Relaxed structures: amorphous Sn38Al34Zn28 oxide

A learned potential made each cell by melting and quenching, and DFT then relaxed it at 0 K.

A cell of the glass, with its volume free (Al14O62Sn15Zn11), relaxed in r2SCAN+rVV10:
102
Lattice="10.6803 0 0 0 10.6803 0 0 0 10.6803" pbc="T T T"
O 2.496 5.158 0.096
O 8.586 3.753 0.241
O 3.616 2.091 0.318
Sn 4.197 4.024 0.439
Zn 10.073 7.821 0.489
Sn 4.4 8.049 0.531
O 10.182 1.588 0.84
O 6.149 4.078 0.911
Al 9.515 5.055 0.938
O 4.523 9.995 0.955
Al 3.269 0.598 1.189
Sn 0.276 10.471 1.242
O 7.108 0.241 1.358
O 8.329 8.327 1.384
O 0.283 4.358 1.572
O 0.753 8.532 1.647
Al 1.874 5.016 1.82
O 4.266 6.617 1.783
O 3.286 4.034 2.235
O 1.886 0.332 2.3
O 8.554 5.675 2.27
Al 5.655 10.463 2.435
Zn 10.426 2.728 2.542
Al 8.098 0.955 2.687
O 8.4 2.665 2.817
Sn 7.091 4.343 2.768
O 4.17 0.742 2.899
O 9.6 0.048 3.019
O 1.733 6.23 3.049
O 5.944 8.759 3.044
Sn 7.796 7.503 3.104
Al 1.597 7.969 3.124
O 3.316 8.643 3.176
O 6.26 6.173 3.321
Al 4.716 7.326 3.342
Zn 3.702 2.703 3.55
O 5.653 3.119 3.576
O 1.273 2.635 3.669
Al 2.758 10.301 3.732
O 6.775 0.559 3.854
O 9.653 7.937 3.873
O 1.277 9.318 4.277
O 7.785 4.37 4.746
Zn 2.514 5.452 4.849
Sn 10.079 9.801 4.813
O 4.128 6.666 4.884
Zn 6.587 9.619 5.062
Sn 6.66 2.603 5.193
O 7.361 7.752 5.155
O 2.962 0.63 5.251
Zn 9.998 6.647 5.303
O 3.179 3.555 5.417
Sn 1.514 2.181 5.544
O 1.19 6.619 5.605
Zn 6.89 5.827 5.774
O 0.21 0.671 5.896
O 4.816 9.264 5.903
O 8.262 10.164 6.092
O 8.301 2.238 6.227
Al 4.379 7.59 6.333
O 0.52 3.659 6.422
O 5.856 4.045 6.434
Zn 9.211 3.952 6.367
O 10.292 8.542 6.486
O 5.834 1.255 6.629
O 8.891 5.918 6.729
Sn 4.129 0.201 6.871
Zn 8.333 8.289 6.863
O 5.755 6.847 7.117
Al 1.168 7.647 7.054
Sn 4.222 3.571 7.365
O 3.006 7.425 7.405
O 3.12 1.871 7.614
Zn 0.023 10.383 7.641
Sn 7.776 0.922 7.655
O 2.684 4.632 8.017
Al 0.829 4.317 8.054
O 1.346 9.171 8.083
O 0.761 6.261 8.284
O 9.714 4.217 8.435
O 9.657 0.985 8.452
O 3.98 10.073 8.624
Al 9.109 5.919 8.652
O 8.284 7.625 8.657
O 7.108 10.139 8.784
Sn 6.393 6.923 8.955
O 7.401 5.259 9.126
Sn 2.683 6.336 9.124
O 7.6 2.306 9.156
O 0.951 2.994 9.299
O 5.103 3.69 9.273
Al 2.48 9.558 9.301
Zn 2.404 1.836 9.495
Sn 9.692 2.53 9.74
O 4.616 6.41 9.758
Al 6.943 3.749 9.946
O 2.638 8.073 10.231
O 9.788 6.189 10.344
O 6.235 8.247 10.444
O 9.784 9.684 10.432
O 1.97 0.097 10.473
Sn 7.752 9.616 10.579

A cell of the glass, with its volume free (Al14O62Sn15Zn11), relaxed in r2SCAN+rVV10:
102
Lattice="10.615 0 0 0 10.615 0 0 0 10.615" pbc="T T T"
O 3.007 10.609 0.026
Sn 1.489 4.24 0.086
O 2.873 5.675 0.119
Zn 1.183 9.542 0.081
Sn 9.476 1.785 0.203
O 8.242 3.727 0.301
O 5.467 9.986 0.298
Sn 6.441 2.748 0.457
O 5.827 4.739 0.593
Sn 9.909 6.964 0.558
Zn 7.054 8.902 0.659
O 0.355 0.531 0.915
Al 2.776 7.324 0.956
O 7.718 1.258 1.146
O 0.077 5.128 1.189
O 1.971 2.815 1.389
O 4.872 2.114 1.501
O 8.232 6.012 1.498
Sn 4.176 0.233 1.671
Al 9.164 4.381 1.857
O 9.708 2.569 2.097
O 2.17 8.676 2.057
Zn 5.264 5.581 2.209
O 3.83 6.786 2.279
O 10.067 7.781 2.335
O 7.306 8.807 2.67
Sn 1.014 1.763 2.773
O 7.13 3.425 2.89
O 2.763 0.701 3.026
Al 7.975 1.818 2.957
O 4.528 9.371 3.011
Al 8.578 7.761 3.296
O 6.481 0.88 3.449
Zn 5.403 2.635 3.424
Al 3.44 7.984 3.493
Sn 0.652 8.915 3.463
O 9.25 4.649 3.601
O 0.268 0.18 3.78
O 5.74 5.31 4.021
Sn 6.143 9.677 4.124
Al 7.517 4.917 4.182
O 1.088 3.014 4.29
O 7.869 6.657 4.377
O 1.897 7.748 4.416
O 8.857 1.758 4.484
O 9.543 8.683 4.563
O 4.079 2.486 4.666
Zn 3.179 0.839 5.005
Sn 9.938 3.461 5.092
O 4.377 7.809 5.052
Zn 9.267 10.579 5.101
O 3.322 5.379 5.406
Al 5.022 6.074 5.505
Zn 1.644 6.277 5.715
O 7.369 9.628 5.707
O 4.819 10.301 5.696
Al 3.788 3.75 5.791
O 7.991 4.191 5.78
Zn 8.07 7.667 6.001
O 0.09 5.133 6.185
O 2.287 10.132 6.198
O 5.332 4.322 6.437
Al 3.563 8.815 6.396
O 6.266 6.923 6.524
O 10.478 2.332 6.708
O 2.985 2.912 7.048
O 9.866 10.541 7.002
O 7.317 1.587 7.129
O 2.323 7.617 7.099
Sn 6.163 10.519 7.234
Sn 6.873 3.684 7.483
O 9.294 7.432 7.485
Al 1.071 10.492 7.452
Al 9.096 1.692 7.628
Zn 1.194 3.143 7.817
Sn 9.685 5.43 7.907
O 4.659 8.837 7.938
O 8.799 3.519 8.171
O 1.885 1.104 8.423
Al 3.493 1.949 8.413
O 4.24 5.998 8.445
Sn 5.921 7.173 8.44
O 7.199 9.212 8.385
O 4.646 0.607 8.482
Sn 9.233 9.236 8.607
O 1.06 5.226 8.731
O 6.921 5.352 8.674
O 0.648 9.368 8.781
Sn 2.449 6.816 8.888
O 9.021 0.784 9.174
O 5.793 2.932 9.153
Al 4.262 9.729 9.588
O 3.065 3.162 9.66
Zn 4.493 4.539 9.692
O 9.085 5.96 9.705
O 0.279 2.862 9.801
O 3.493 8.146 10.113
O 6.523 7.221 10.342
Zn 1.806 1.512 10.42
Al 7.408 5.574 10.467
O 1.143 7.498 10.57
O 9.011 8.724 10.556

A cell of the glass, with its volume free (Al12O59Sn15Zn11), relaxed in r2SCAN+rVV10:
97
Lattice="10.4521 0 0 0 10.4521 0 0 0 10.4521" pbc="T T T"
O 1.832 6.149 0.079
O 3.825 4.416 0.31
O 0.958 3.535 0.402
O 4.972 6.658 0.406
O 5.873 9.386 0.452
Sn 5.61 3.621 0.63
O 0.487 0.726 0.708
Sn 9.319 7.419 0.703
O 3.363 1.271 0.825
O 2.648 8.534 0.816
O 6.208 1.706 0.9
O 8.83 3.052 0.992
Al 10.372 2.281 1.287
Sn 3.348 6.737 1.517
O 7.402 7.383 1.464
Zn 1.219 9.64 1.731
O 6.571 4.826 1.928
Zn 0.893 4.695 2.032
Zn 8.517 4.567 2.125
O 8.113 0.202 2.316
O 10.041 8.569 2.34
O 9.832 5.927 2.414
Al 6.743 1.189 2.491
O 4.733 3.209 2.537
Sn 3.702 1.466 2.798
O 0.595 2.814 2.848
O 2.248 5.758 2.884
Sn 6.395 7.129 3.121
O 4.478 7.414 3.083
O 2.187 0.108 3.259
O 5.334 0.478 3.367
O 7.153 2.674 3.487
Al 6.026 4.076 3.503
Zn 0.11 7.157 3.756
Sn 8.828 9.743 3.846
Zn 3.162 4.557 4.118
O 7.288 5.616 4.129
O 7.171 8.556 4.249
O 2.886 2.585 4.264
O 9.664 1.134 4.393
Sn 1.084 1.752 4.56
O 4.98 4.82 4.674
Zn 2.618 9.369 4.757
O 10.28 8.886 4.855
O 9.258 4.094 5.107
Zn 5.806 9.852 5.093
Sn 8.197 2.406 5.18
O 7.453 0.446 5.432
Al 8.449 5.612 5.463
O 10.007 6.428 5.612
O 1.99 7.773 5.62
O 1.646 0.294 5.868
O 2.368 5.141 5.887
O 4.133 9.567 6.108
O 6.725 3.559 6.174
Zn 0.434 4.688 6.24
Al 5.747 5.436 6.2
O 4.82 7.002 6.168
O 0.947 2.765 6.364
Al 3.094 6.661 6.407
Sn 0.272 8.083 6.686
O 7.396 6.183 6.761
O 4.081 2.025 6.863
Zn 2.927 3.585 6.923
O 8.821 1.972 6.975
O 6.553 9.109 7.208
Sn 2.958 0.407 7.347
O 8.951 8.701 7.318
Sn 8.029 0.116 7.452
O 4.798 4.672 7.541
Al 4.866 8.416 7.513
Al 10.396 2.208 7.816
Sn 5.783 2.875 7.813
Al 7.481 7.645 7.875
O 0.737 6.64 8.116
O 3.335 7.307 8.105
O 1.412 9.403 8.137
O 10.087 3.857 8.436
O 6.576 1.095 8.476
O 2.217 4.239 8.625
O 9.621 0.69 8.683
O 5.827 7.34 8.662
O 4.115 9.859 8.674
O 1.632 1.44 8.752
Zn 4.465 5.786 9.123
Al 0.723 5.076 9.344
O 4.551 2.344 9.391
O 6.703 3.953 9.399
Sn 1.884 7.836 9.433
Al 0.469 10.417 9.535
O 7.998 7.806 9.608
Zn 8.6 4.032 9.704
Sn 5.201 0.483 10.029
Sn 2.661 2.852 10.028
O 9.662 5.665 10.231
O 0.175 8.716 10.187
Al 6.335 7.781 10.397

A cell of the glass, with its volume free (Al14O62Sn15Zn11), relaxed in r2SCAN+rVV10:
102
Lattice="10.7421 0 0 0 10.7421 0 0 0 10.7421" pbc="T T T"
O 6.751 4.771 0.072
Al 8.493 5.152 0.124
O 1.971 6.713 0.06
O 1.881 9.709 0.147
O 0.638 2.427 0.342
Zn 3.743 5.857 0.369
Al 1.324 0.679 0.487
O 4.974 2.597 0.491
O 2.703 4.139 0.667
Al 1.682 8.2 0.93
Al 6.477 3.328 1.018
Sn 0.834 4.906 1.014
O 4.713 10.112 1.102
O 7.602 1.955 1.172
O 10.387 0.356 1.325
O 9.615 5.756 1.285
Sn 9.34 9.345 1.424
Zn 6.419 0.366 1.499
Sn 9.595 2.23 1.502
Al 3.487 2.783 1.489
O 2.678 1.188 1.636
O 7.285 9.275 1.601
O 0.172 8.194 1.764
O 2.913 8.33 2.2
O 4.097 6.033 2.251
O 10.708 3.543 2.575
O 6.479 3.86 2.691
O 1.174 5.872 2.73
Sn 3.484 10.247 2.778
Zn 9.982 6.663 2.895
O 5.887 1.174 3.156
O 3.737 3.341 3.206
O 9.087 8.638 3.34
O 9.078 1.705 3.441
O 6.736 6.507 3.465
Sn 2.669 6.871 3.523
Sn 5.123 5.064 3.582
Sn 7.012 8.622 3.66
O 1.72 10.104 3.693
O 5.074 9.381 3.835
Sn 7.24 2.425 3.965
Zn 0.227 8.937 4.059
Al 3.062 2.37 4.528
O 3.801 0.764 4.599
Sn 10.314 3.025 4.583
O 7.348 10.417 4.587
O 8.447 3.974 4.655
O 9.566 6.364 4.737
Al 5.596 0.209 4.794
O 1.337 2.04 4.819
O 3.888 6.109 4.868
O 1.315 7.451 4.91
Sn 7.675 5.864 5.202
O 5.984 4.553 5.343
Zn 1.563 0.119 5.483
O 0.659 4.524 5.537
O 6.145 1.87 5.584
O 7.247 7.864 5.573
Zn 8.906 10.713 5.616
Al 0.293 6.26 5.715
O 10.612 9.858 5.769
O 9.24 1.881 6.036
O 3.418 3.335 6.027
O 5.534 10.04 6.524
Al 1.962 4.173 6.693
Zn 4.001 6.329 6.821
Sn 5.363 3.255 6.851
Al 6.629 8.676 7.044
O 7.629 5.632 7.19
O 2.512 10.631 7.177
O 2.218 5.802 7.267
O 10.32 6.669 7.296
Zn 10.389 8.736 7.315
O 8.359 9.62 7.284
Al 8.523 2.438 7.533
O 5.443 7.333 7.462
Al 4.239 10.588 7.503
O 1.349 3.09 7.901
O 9.463 3.884 7.903
O 4.466 1.601 7.982
Zn 2.537 1.704 8.148
O 6.881 2.693 8.092
Al 9.165 5.612 8.054
O 4.926 4.75 8.15
O 1.122 8.498 8.501
O 9.228 1.369 8.799
Sn 6.292 6.097 8.869
Zn 1.31 6.579 8.864
O 6.817 8.684 8.959
O 3.915 9.687 9.006
Al 2.053 9.854 9.041
Sn 8.204 10.335 9.137
Sn 10.661 3.008 9.308
O 1.464 0.777 9.424
Zn 5.685 1.904 9.519
O 8.32 6.218 9.479
O 0.341 4.989 9.743
O 6.502 0.215 10.035
O 9.414 9.273 10.202
O 5.092 7.021 10.29
Sn 5.339 9.06 10.289
O 9.147 3.517 10.678

A cell of the glass, with its volume free (Al14O62Sn15Zn11), relaxed in r2SCAN+rVV10:
102
Lattice="10.6704 0 0 0 10.6704 0 0 0 10.6704" pbc="T T T"
O 7.198 1.362 0.007
O 6.745 4.412 0.08
O 8.069 6.659 0.131
O 6.603 9.393 0.093
Al 4.002 1.004 0.289
Al 3.986 4.114 0.264
O 2.286 4.362 0.344
Sn 4.696 8.566 0.473
Al 0.878 0.615 0.567
O 10.443 2.375 0.738
O 1.122 9.439 0.71
O 4.612 2.559 0.814
O 2.914 7.491 0.922
Al 6.46 6.008 0.956
Zn 6.523 2.814 1.209
Al 7.299 10.658 1.156
O 10.046 5.182 1.303
Zn 9.872 9.037 1.3
O 4.747 5.279 1.377
O 4.198 10.279 1.404
Sn 0.936 3.885 1.596
O 9.009 0.069 1.682
O 5.797 7.586 1.891
O 0.077 7.67 2.327
O 0.937 0.93 2.388
Sn 1.925 8.342 2.463
Sn 9.632 1.791 2.559
O 7.71 2.536 2.72
O 7.396 5.686 2.656
O 6.588 0.05 2.796
Sn 9.371 6.278 2.848
O 10.467 3.448 3.205
O 2.257 4.204 3.206
Sn 3.889 5.377 3.176
O 8.437 8.082 3.272
Zn 4.669 10.281 3.387
O 5.085 3.786 3.724
O 2.694 6.953 3.708
O 2.466 9.762 3.681
Al 2.008 0.809 3.806
Zn 7.093 4.064 3.828
Sn 6.538 7.556 3.766
O 3.726 1.235 4.001
Al 7.438 0.703 4.218
O 9.195 1.145 4.415
O 5.128 6.335 4.392
O 10.148 5.67 4.493
Zn 0.868 4.112 4.666
O 5.403 8.978 4.738
Zn 9.405 8.94 4.804
O 1.156 1.717 5.034
Sn 4.647 2.522 5.151
O 6.484 1.768 5.252
O 7.894 9.996 5.292
Zn 3.755 7.551 5.356
O 0.398 8.477 5.507
O 7.441 4.376 5.658
O 7.375 7.291 5.699
Al 10.311 1.387 5.8
Zn 0.1 6.693 6.005
O 1.175 4.977 6.433
O 2.925 8.786 6.547
Sn 6.706 9.078 6.548
Zn 7.638 2.698 6.628
O 4.053 5.761 6.64
Al 7.691 5.803 6.602
O 9.649 2.734 6.732
O 3.638 2.887 6.742
Al 1.291 9.498 6.773
O 10.445 10.609 6.778
O 9.358 5.893 7.205
O 5.796 0.08 7.285
O 2.298 0.284 7.497
Sn 2.841 4.51 7.619
O 5.237 8.29 7.634
Sn 10.377 4.281 7.785
Sn 3.987 9.992 7.91
O 6.633 5.599 8.038
O 7.941 8.61 8.124
O 6.582 2.693 8.265
O 0.677 8.777 8.337
O 8.227 0.729 8.423
Sn 4.769 6.536 8.361
O 1.39 3.417 8.509
Sn 9.607 9.934 8.558
Zn 1.625 1.514 8.746
O 2.784 6.345 8.819
Al 6.491 1.003 8.857
Al 6.321 4.182 9.068
O 4.498 4.421 9.212
O 9.224 4.084 9.417
O 4.816 0.584 9.455
O 3.427 8.898 9.538
O 10.64 0.675 9.628
O 0.192 6.387 9.681
Zn 9.06 2.044 9.849
Sn 1.653 7.747 9.811
Al 7.594 8.151 9.883
O 5.703 7.082 10.088
O 9.132 8.971 10.251
Al 9.46 5.627 10.361
O 2.346 1.291 10.584

A cell of the glass, with its volume free (Al12O59Sn15Zn11), relaxed in r2SCAN+rVV10:
97
Lattice="10.4728 0 0 0 10.4728 0 0 0 10.4728" pbc="T T T"
Zn 4.87 7.908 0.118
O 9.105 8.801 0.082
Zn 7.27 9.359 0.142
Al 0.137 9.638 0.378
O 5.282 2.217 0.541
O 8.27 2.564 0.466
O 3.603 6.512 0.496
O 2.758 0.98 0.624
O 0.595 6.087 0.824
O 0.635 3.197 0.864
Sn 4.559 0.251 1.121
Al 9.794 1.946 1.054
Sn 4.825 5.081 1.349
Sn 2.061 7.603 1.336
O 6.7 0.376 1.422
O 6.345 8.155 1.362
Al 6.817 2.354 1.463
O 8.646 6.161 1.595
O 3.713 8.926 1.606
Sn 2.557 2.582 1.736
O 6.512 4.102 2.024
O 0.629 9.026 1.954
O 9.332 0.741 2.309
Al 10.145 5.499 2.475
O 3.671 4.029 2.589
Sn 7.236 7.121 2.734
O 4.145 1.172 2.908
O 5.318 6.329 2.873
Al 7.609 0.212 2.971
O 8.276 8.9 3.138
O 7.214 2.003 3.203
O 1.327 2.155 3.227
O 2.449 7.25 3.25
Zn 4.291 7.941 3.241
O 9.38 3.977 3.252
O 1.236 4.966 3.336
Al 10.015 8.652 3.288
O 10.231 6.964 3.58
Zn 0.119 0.828 3.805
Sn 7.407 3.886 3.91
O 7.829 5.901 4.238
O 6.338 10.145 4.188
Zn 3.951 4.562 4.486
Sn 0.57 3.541 4.57
O 0.144 9.608 4.614
Sn 4.561 0.498 4.726
O 3.716 9.07 4.748
Sn 1.373 6.457 4.782
O 5.759 4.422 5.102
O 6.034 7.61 5.158
O 10.256 1.95 5.425
O 2.44 3.625 5.442
Zn 1.87 9.563 5.543
O 2.716 0.755 5.72
O 3.292 6.262 5.654
Al 7.012 9.352 5.689
O 7.723 3.045 5.795
O 0.149 5.137 5.848
Al 7.354 6.594 5.789
O 4.965 1.997 5.943
O 8.218 0.149 6.017
O 8.238 8.076 6.116
O 1.081 7.862 6.202
Al 8.764 1.75 6.33
Sn 4.43 7.92 6.329
Al 6.053 3.305 6.491
Zn 9.684 9.293 6.465
O 5.547 9.637 6.715
Sn 2.975 2.348 6.876
O 7.479 5.56 7.217
Zn 9.57 5.592 7.372
O 4.245 3.899 7.498
Zn 3.376 5.572 7.556
O 3.166 8.735 7.71
O 0.526 10.035 7.784
O 5.006 6.703 7.857
O 9.233 1.863 8.012
O 6.529 3.01 8.218
Sn 1.34 8.027 8.215
O 1.369 2.644 8.287
Zn 4.515 10.184 8.26
O 9.949 7.276 8.377
Al 0.285 1.179 8.541
O 3.859 1.466 8.478
O 1.832 5.919 8.575
Al 6.394 5.943 8.616
Zn 8.262 3.15 9.096
O 9.624 4.743 9.249
Sn 4.782 3.07 9.303
O 7.305 7.018 9.587
Sn 1.177 4.351 9.722
O 5.62 4.882 9.909
O 5.328 9.692 9.924
O 1.458 8.633 10.117
Sn 9.17 6.764 10.18
O 0 0.812 10.278
O 3.086 3.811 10.41
